Relaxed crystal structures

BaPtCd (F-43m), relaxed in r2SCAN+rVV10:
{"group": "F-43m", "cell": {"a": 7.099}, "sites": [["Cd", "4a", 0, 0, 0], ["Ba", "4b", 0.5, 0.5, 0.5], ["Pt", "4c", 0.25, 0.25, 0.25]]}

PtCd (P213), relaxed in r2SCAN+rVV10:
{"group": "P2_13", "cell": {"a": 5.181}, "sites": [["Pt", "4a", 0.1506, 0.1506, 0.1506], ["Cd", "4a", 0.8447, 0.8447, 0.8447]]}
